Relaxed surfaces of HfC4Al4 (R3m)

Miller indices refer to the conventional cell with roughly a = 3.3 Å, c = 32.9 Å. A slab's termination, or an adsorbate's site, needn't be the most stable one. Unless it was free, the lattice is the bulk crystal's, which may come from another functional.

A (0001) slab (4 Al, 4 C and 1 Hf atoms), relaxed in r2SCAN with the first 3 atoms held:
9
Lattice="3.3066 0 0 -1.6533 2.8636 0 0 0 24.2623" pbc="T T F"
C 0 0 10.639
Hf 1.653 0.955 12.102
C 0 0 13.518
Al 0 0 7.561
C 0 1.909 7.774
Al 0 1.909 9.737
Al 0 1.909 14.457
C 0 1.909 16.427
Al 1.653 0.955 16.68
